Relaxed structures from a DFT study of Al at the Σ9 (221)[1-10] symmetric tilt grain boundary in fcc Cu

They can include metastable forms and reference structures, such as a clean host or a free molecule. Learned potentials proposed many of the starting structures, and made any amorphous part.

A bicrystal and its third vector (AlCu159), relaxed in r2SCAN:
160
Lattice="5.0567 7.5851 0.0055 -5.0567 7.5851 0.0056 -0.0001 0.0178 24.3597" pbc="T T T"
Cu 0.02 0.868 0.543
Cu -2.508 8.454 0.542
Cu 0.022 8.454 0.542
Cu 2.55 8.453 0.543
Cu -1.244 2.915 1.045
Cu 1.284 2.915 1.049
Cu -1.244 10.501 1.049
Cu 1.285 10.501 1.049
Cu -2.507 5.086 1.552
Cu 0.021 5.086 1.558
Cu 2.549 5.087 1.552
Cu 0.021 12.672 1.558
Cu -3.772 7.143 2.21
Cu -1.244 7.142 2.209
Cu 1.284 7.142 2.216
Cu 3.813 7.143 2.211
Cu 0.02 1.675 2.859
Cu -2.509 9.259 2.857
Cu 0.02 9.259 2.857
Cu 2.548 9.26 2.859
Cu -1.245 3.807 3.381
Cu 1.283 3.808 3.384
Cu -1.245 11.394 3.383
Cu 1.284 11.393 3.384
Cu -2.509 5.9 3.98
Cu 0.018 5.9 3.986
Cu 2.547 5.901 3.98
Cu 0.019 13.486 3.985
Cu -3.774 7.991 4.624
Cu -1.246 7.991 4.616
Cu 1.282 7.991 4.619
Cu 3.811 7.992 4.618
Cu 0.018 2.534 5.191
Cu -2.511 10.118 5.184
Cu 0.018 10.118 5.184
Cu 2.546 10.119 5.191
Cu -1.247 4.644 5.769
Cu 1.281 4.643 5.77
Cu -1.247 12.228 5.767
Cu 1.282 12.228 5.77
Cu -2.511 6.73 6.392
Cu 0.016 6.73 6.397
Cu 2.544 6.73 6.39
Cu 0.017 14.315 6.396
Cu -3.775 8.838 6.984
Cu -1.248 8.836 6.976
Cu 1.279 8.838 6.979
Cu 3.809 8.837 6.981
Cu -2.513 10.963 7.541
Cu 0.016 10.963 7.541
Cu 0.015 3.381 7.552
Cu 2.544 10.966 7.552
Cu -1.249 5.477 8.182
Cu 1.274 5.476 8.181
Cu -1.249 13.057 8.177
Cu 1.285 13.061 8.181
Cu -5.038 7.569 8.783
Cu -2.511 7.568 8.783
Cu 0.012 7.568 8.789
Cu 2.539 7.569 8.783
Cu -1.25 2.114 9.311
Cu 1.278 2.113 9.311
Cu -1.25 9.697 9.307
Cu 1.279 9.698 9.311
Cu -2.511 4.23 9.946
Cu 2.532 4.215 9.931
Cu 0.023 11.801 9.936
Cu 0.009 4.23 9.951
Cu -3.768 6.286 10.623
Cu -1.251 6.289 10.618
Cu 1.267 6.286 10.629
Al 3.806 6.255 10.649
Cu 0.019 0.89 11.135
Cu -2.512 8.47 11.125
Cu 0.009 8.47 11.125
Cu 2.535 8.474 11.135
Cu -1.252 2.938 11.633
Cu 1.277 2.938 11.636
Cu -1.251 10.527 11.631
Cu 1.276 10.523 11.636
Cu -2.508 6.739 12.73
Cu 0.007 6.739 12.736
Cu 2.527 6.741 12.745
Cu 0.029 14.326 12.75
Cu -1.25 4.683 13.231
Cu 1.272 4.682 13.239
Cu -1.25 12.271 13.238
Cu 1.285 12.267 13.239
Cu 0.014 2.508 13.742
Cu -2.513 10.102 13.744
Cu 0.012 10.102 13.744
Cu 2.541 10.093 13.742
Cu -3.773 8.049 14.423
Cu -1.25 8.048 14.415
Cu 1.272 8.049 14.417
Cu 3.807 8.044 14.419
Cu -2.513 5.928 15.044
Cu 0.014 5.928 15.05
Cu 2.542 5.926 15.05
Cu 0.015 13.511 15.055
Cu -1.249 3.794 15.566
Cu 1.278 3.793 15.574
Cu -1.249 11.379 15.574
Cu 1.28 11.378 15.574
Cu 0.015 1.704 16.181
Cu -2.512 9.291 16.183
Cu 0.015 9.292 16.183
Cu 2.544 9.29 16.181
Cu -3.777 7.198 16.806
Cu -1.248 7.198 16.805
Cu 1.28 7.198 16.812
Cu 3.808 7.197 16.809
Cu -2.512 5.069 17.374
Cu 0.016 5.07 17.379
Cu 2.544 5.069 17.376
Cu 0.017 12.654 17.382
Cu -1.247 2.963 17.957
Cu 1.28 2.963 17.964
Cu -1.247 10.549 17.964
Cu 1.282 10.548 17.964
Cu 0.017 0.877 18.59
Cu -2.511 8.462 18.589
Cu 0.018 8.462 18.589
Cu 2.546 8.463 18.59
Cu -3.775 6.354 19.164
Cu -1.246 6.354 19.164
Cu 1.282 6.354 19.17
Cu 3.81 6.354 19.165
Cu -2.51 4.227 19.735
Cu 0.018 4.227 19.741
Cu 2.547 4.227 19.736
Cu 0.019 11.812 19.742
Cu -1.245 2.136 20.368
Cu 1.284 2.136 20.373
Cu -1.245 9.722 20.372
Cu 1.283 9.721 20.373
Cu 0.02 0.044 20.975
Cu -2.509 7.629 20.974
Cu 0.02 7.629 20.974
Cu 2.548 7.629 20.975
Cu -1.244 5.498 21.495
Cu 1.284 5.498 21.501
Cu -1.244 13.083 21.501
Cu 1.284 13.083 21.5
Cu 0.021 3.381 22.142
Cu -2.508 10.966 22.143
Cu 0.021 10.966 22.143
Cu 2.549 10.966 22.142
Cu -3.772 8.91 22.804
Cu -1.244 8.91 22.798
Cu 1.285 8.91 22.798
Cu 3.813 8.91 22.798
Cu -2.507 6.741 23.306
Cu 0.021 6.741 23.312
Cu 2.55 6.741 23.306
Cu 0.021 14.326 23.312
Cu -1.243 4.692 23.808
Cu 1.286 4.693 23.814
Cu -1.243 12.278 23.814
Cu 1.285 12.279 23.814

A bicrystal and its third vector (AlCu79), relaxed in r2SCAN:
80
Lattice="5.0567 0 -0.0001 2.5284 7.5851 0.0115 -0.0006 0.0371 24.3843" pbc="T T T"
Cu 2.535 0.874 0.54
Cu 5.064 0.874 0.54
Cu 1.271 2.92 1.048
Cu 3.799 2.919 1.051
Cu 2.536 5.091 1.555
Cu 5.064 5.091 1.555
Cu 3.799 7.147 2.213
Cu 6.328 7.147 2.211
Cu 2.534 1.678 2.856
Cu 5.064 1.678 2.855
Cu 1.271 3.815 3.383
Cu 3.799 3.815 3.383
Cu 2.535 5.907 3.983
Cu 5.063 5.907 3.983
Cu 1.27 0.412 4.617
Cu 3.799 0.412 4.614
Cu 2.535 2.538 5.184
Cu 5.062 2.538 5.183
Cu 6.327 4.649 5.767
Cu 3.798 4.651 5.767
Cu 2.533 6.738 6.394
Cu 5.063 6.738 6.394
Cu 1.269 1.26 6.977
Cu 3.798 1.26 6.979
Cu 2.533 3.387 7.541
Cu 5.061 3.387 7.541
Cu 3.796 5.487 8.177
Cu 6.325 5.486 8.178
Cu 2.534 7.582 8.793
Cu 5.058 7.582 8.793
Cu 1.267 2.128 9.313
Cu 3.796 2.124 9.314
Cu 2.537 4.23 9.936
Cu 5.054 4.229 9.936
Cu 3.796 6.297 10.652
Al 6.324 6.271 10.662
Cu 2.523 0.916 11.139
Cu 5.065 0.917 11.14
Cu 1.267 2.982 11.648
Cu 3.795 2.963 11.648
Cu 2.539 6.784 12.776
Cu 5.055 6.784 12.776
Cu 3.798 4.714 13.258
Cu 6.326 4.719 13.266
Cu 2.533 2.546 13.761
Cu 5.062 2.545 13.761
Cu 3.798 0.502 14.449
Cu 1.269 0.503 14.452
Cu 2.534 5.963 15.079
Cu 5.062 5.963 15.079
Cu 1.27 3.827 15.597
Cu 3.798 3.828 15.594
Cu 2.534 1.744 16.21
Cu 5.062 1.744 16.21
Cu 3.798 7.234 16.839
Cu 6.327 7.235 16.84
Cu 2.534 5.105 17.404
Cu 5.063 5.105 17.404
Cu 1.27 3.002 17.99
Cu 3.798 3.002 17.989
Cu 2.534 0.915 18.615
Cu 5.063 0.915 18.615
Cu 3.798 6.391 19.195
Cu 6.327 6.391 19.196
Cu 2.535 4.266 19.767
Cu 5.063 4.266 19.767
Cu 1.27 2.175 20.398
Cu 3.799 2.175 20.396
Cu 2.534 0.082 20.999
Cu 5.063 0.082 20.999
Cu 3.799 5.536 21.526
Cu 6.327 5.537 21.525
Cu 2.535 3.419 22.167
Cu 5.063 3.419 22.167
Cu 1.271 1.363 22.821
Cu 3.799 1.363 22.82
Cu 2.536 6.78 23.337
Cu 5.064 6.78 23.337
Cu 3.8 4.732 23.838
Cu 6.328 4.733 23.836

A bicrystal and its third vector (AlCu39), relaxed in r2SCAN:
40
Lattice="2.5284 0 0 0 7.5851 0.0086 -0.0001 0.0276 24.4459" pbc="T T T"
Cu 0.007 0.876 0.537
Cu 1.271 2.922 1.054
Cu 0.008 5.098 1.549
Cu 1.272 7.151 2.212
Cu 0.008 1.679 2.854
Cu 1.272 3.818 3.382
Cu 0.008 5.908 3.981
Cu 1.273 0.414 4.616
Cu 0.009 2.537 5.184
Cu 1.273 4.648 5.768
Cu 0.009 6.738 6.391
Cu 1.274 1.255 6.983
Cu 0.009 3.378 7.541
Cu 1.274 5.486 8.167
Cu 0.009 7.58 8.807
Cu 1.274 2.125 9.329
Cu 0.009 4.23 9.936
Al 1.272 6.27 10.698
Cu 0.008 0.923 11.175
Cu 1.273 2.989 11.67
Cu 0.008 6.774 12.824
Cu 1.272 4.696 13.33
Cu 0.008 2.517 13.786
Cu 1.272 0.484 14.509
Cu 0.008 5.948 15.133
Cu 1.272 3.797 15.644
Cu 0.008 1.721 16.267
Cu 1.272 7.212 16.899
Cu 0.008 5.08 17.455
Cu 1.272 2.98 18.044
Cu 0.007 0.895 18.672
Cu 1.271 6.37 19.25
Cu 0.007 4.248 19.818
Cu 1.272 2.156 20.451
Cu 0.007 0.064 21.056
Cu 1.272 5.516 21.583
Cu 0.007 3.4 22.219
Cu 1.272 1.345 22.88
Cu 0.008 6.76 23.399
Cu 1.272 4.709 23.894
